Relaxed structures from a DFT study of Ti(NMe2)4 adsorbed on bare Ru(0001)

They can include metastable forms and reference structures, such as a clean host or a free molecule. Learned potentials proposed many of the starting structures, and made any amorphous part.

The free adsorbate (C8H24N4Ti), relaxed in r2SCAN+rVV10:
37
C8H24N4Ti
Ti -0.003 0.007 -0.001
C -2.028 -2.048 0.269
N -1.703 -0.793 -0.371
C -2.794 -0.282 -1.164
H -2.909 -1.957 0.922
H -2.25 -2.834 -0.469
H -1.193 -2.396 0.884
H -3.072 -0.982 -1.966
H -2.522 0.669 -1.623
H -3.696 -0.117 -0.554
C 1.577 -0.613 2.53
N 0.394 -0.128 1.863
C -0.662 0.219 2.79
H 1.364 -1.509 3.133
H 2.345 -0.872 1.801
H 1.993 0.143 3.214
H -1.552 0.56 2.251
H -0.355 1.027 3.471
H -0.957 -0.639 3.412
C 2.636 -0.274 -1.169
N 1.356 -0.92 -0.978
C 1.276 -2.193 -1.652
H 2.66 0.695 -0.663
H 2.851 -0.102 -2.235
H 3.459 -0.883 -0.766
H 0.297 -2.647 -1.497
H 1.432 -2.087 -2.737
H 2.042 -2.892 -1.284
C 0.003 2.151 -1.917
N -0.033 1.853 -0.502
C -0.005 3.04 0.316
H 0.011 1.229 -2.507
H -0.872 2.74 -2.231
H 0.9 2.728 -2.189
H -0.024 2.775 1.374
H 0.901 3.638 0.132
H -0.867 3.693 0.111

A slab (C8H24N4Ru64Ti), relaxed in rev-vdW-DF2 with the first 32 atoms held:
101
Lattice="10.8452 0 0 -5.4226 9.3922 0 0 0 30.159" pbc="T T F"
Ru 0 1.565 5.027
Ru 2.711 1.565 5.027
Ru 5.423 1.565 5.027
Ru 8.134 1.565 5.027
Ru -1.356 3.914 5.027
Ru 1.356 3.914 5.027
Ru 4.066 3.914 5.027
Ru 6.779 3.914 5.027
Ru -2.711 6.262 5.027
Ru 0 6.262 5.027
Ru 2.711 6.262 5.027
Ru 5.423 6.262 5.027
Ru -4.066 8.609 5.027
Ru -1.356 8.609 5.027
Ru 1.356 8.609 5.027
Ru 4.066 8.609 5.027
Ru 1.356 0.783 7.164
Ru 4.066 0.783 7.164
Ru 6.779 0.783 7.164
Ru 9.49 0.783 7.164
Ru 0 3.131 7.164
Ru 2.711 3.131 7.164
Ru 5.423 3.131 7.164
Ru 8.134 3.131 7.164
Ru -1.356 5.479 7.164
Ru 1.356 5.479 7.164
Ru 4.066 5.479 7.164
Ru 6.779 5.479 7.164
Ru -2.711 7.827 7.164
Ru 0 7.827 7.164
Ru 2.711 7.827 7.164
Ru 5.423 7.827 7.164
Ru 0.009 1.561 9.287
Ru 2.72 1.563 9.297
Ru 5.429 1.562 9.282
Ru 8.139 1.563 9.291
Ru -1.337 3.924 9.298
Ru 1.352 3.926 9.3
Ru 4.074 3.909 9.284
Ru 6.785 3.909 9.282
Ru -2.687 6.257 9.297
Ru 0.008 6.257 9.328
Ru 2.699 6.259 9.3
Ru 5.429 6.255 9.297
Ru -4.061 8.606 9.288
Ru -1.339 8.591 9.297
Ru 1.356 8.589 9.298
Ru 4.075 8.604 9.287
Ru 1.343 0.768 11.339
Ru 4.066 0.799 11.338
Ru 6.797 0.81 11.334
Ru 9.503 0.775 11.34
Ru -0.005 3.092 11.337
Ru 2.724 3.111 11.34
Ru 5.433 3.125 11.345
Ru 8.12 3.101 11.334
Ru 4.09 5.478 11.339
Ru 6.763 5.472 11.338
Ru -2.736 7.841 11.332
Ru 5.429 7.845 11.339
Ru 2.742 7.851 11.337
Ru -1.418 5.428 11.51
Ru 1.423 5.441 11.532
Ru 0.013 7.906 11.51
H 2.775 3.29 13.537
H 3.958 5.347 13.541
H 4.284 0.694 13.582
H 6.964 5.335 13.586
N -1.751 5.244 13.651
N 1.828 5.203 13.668
N 0.005 8.287 13.651
H 1.009 3.234 13.838
Ti 0.039 6.239 13.814
H -3.081 6.912 13.845
H -2.104 8.604 13.847
H 6.674 0.611 13.859
H -0.84 3.329 13.916
H 8.235 3.304 13.856
H 3.119 6.899 13.852
H 2.12 8.46 13.91
C 1.919 3.797 14.07
C -3.014 5.844 14.091
C 3.089 5.828 14.076
C -1.145 9.081 14.09
C -1.733 3.888 14.221
C 1.19 8.95 14.22
H 2.147 3.689 15.149
H -3.169 5.698 15.177
H 3.294 5.677 15.154
H -1.095 9.291 15.176
H -1.778 3.936 15.326
H 1.128 8.961 15.325
N 0.069 6.223 15.806
H -1.773 7.29 15.849
H 1.842 5.189 16.336
C -1.025 6.859 16.523
C 0.985 5.69 16.791
H -1.549 6.136 17.185
H -0.658 7.677 17.179
H 0.481 4.955 17.455
H 1.378 6.492 17.454

A slab (C8H24N4Ru64Ti), relaxed in vdW-DF2 with the first 32 atoms held:
101
Lattice="11.1785 0 0 -5.5893 9.6809 0 0 0 31.086" pbc="T T F"
Ru 0 1.613 5.181
Ru 2.795 1.613 5.181
Ru 5.589 1.613 5.181
Ru 8.384 1.613 5.181
Ru -1.398 4.034 5.181
Ru 1.398 4.034 5.181
Ru 4.191 4.034 5.181
Ru 6.987 4.034 5.181
Ru -2.795 6.455 5.181
Ru 0 6.455 5.181
Ru 2.795 6.455 5.181
Ru 5.589 6.455 5.181
Ru -4.191 8.874 5.181
Ru -1.398 8.874 5.181
Ru 1.398 8.874 5.181
Ru 4.191 8.874 5.181
Ru 1.398 0.807 7.384
Ru 4.191 0.807 7.384
Ru 6.987 0.807 7.384
Ru 9.782 0.807 7.384
Ru 0 3.227 7.384
Ru 2.795 3.227 7.384
Ru 5.589 3.227 7.384
Ru 8.384 3.227 7.384
Ru -1.398 5.647 7.384
Ru 1.398 5.647 7.384
Ru 4.191 5.647 7.384
Ru 6.987 5.647 7.384
Ru -2.795 8.068 7.384
Ru 0 8.068 7.384
Ru 2.795 8.068 7.384
Ru 5.589 8.068 7.384
Ru 0.008 1.608 9.571
Ru 2.802 1.611 9.576
Ru 5.596 1.607 9.558
Ru 8.389 1.611 9.573
Ru 4.196 4.031 9.559
Ru 6.995 4.031 9.558
Ru -1.38 4.052 9.588
Ru 1.392 4.054 9.59
Ru -2.764 6.446 9.586
Ru 2.774 6.448 9.59
Ru 5.595 6.449 9.575
Ru 0.007 6.45 9.633
Ru 1.391 8.85 9.588
Ru -4.187 8.871 9.57
Ru -1.375 8.852 9.586
Ru 4.2 8.871 9.57
Ru 1.389 0.794 11.683
Ru 4.187 0.834 11.67
Ru 7.004 0.839 11.671
Ru 9.793 0.8 11.684
Ru -0.001 3.189 11.679
Ru 2.819 3.206 11.669
Ru 5.595 3.224 11.683
Ru 8.365 3.196 11.671
Ru 4.222 5.637 11.669
Ru 6.96 5.638 11.67
Ru -2.822 8.083 11.673
Ru 2.827 8.088 11.679
Ru 5.596 8.081 11.683
Ru -1.467 5.591 11.912
Ru 1.468 5.607 11.939
Ru 0.014 8.155 11.911
H 4.432 0.616 14.18
H 2.764 3.474 14.2
N -1.776 5.412 14.162
N 1.828 5.397 14.203
H 3.961 5.55 14.209
H 7.269 5.533 14.182
N 0.014 8.511 14.162
H 6.84 0.552 14.446
H 1.01 3.422 14.37
H -0.891 3.472 14.403
H 8.53 3.478 14.444
Ti 0.026 6.437 14.363
H -3.1 7.087 14.395
H 3.127 7.094 14.372
H 2.136 8.715 14.401
H -2.098 8.82 14.395
C -3.043 6.031 14.649
C -1.155 9.298 14.648
C -1.751 4.037 14.748
C 1.896 3.977 14.658
C 3.089 6.049 14.662
C 1.217 9.176 14.748
H 2.02 3.91 15.745
H -3.144 5.907 15.733
H -1.098 9.449 15.732
H -1.729 4.096 15.845
H 3.203 5.978 15.75
H 1.178 9.125 15.845
N 0.01 6.444 16.393
H -1.838 7.519 16.474
H 1.789 5.412 16.951
C -1.095 7.082 17.134
C 0.929 5.894 17.398
H -1.61 6.355 17.781
H -0.72 7.883 17.791
H 0.423 5.152 18.036
H 1.302 6.686 18.068
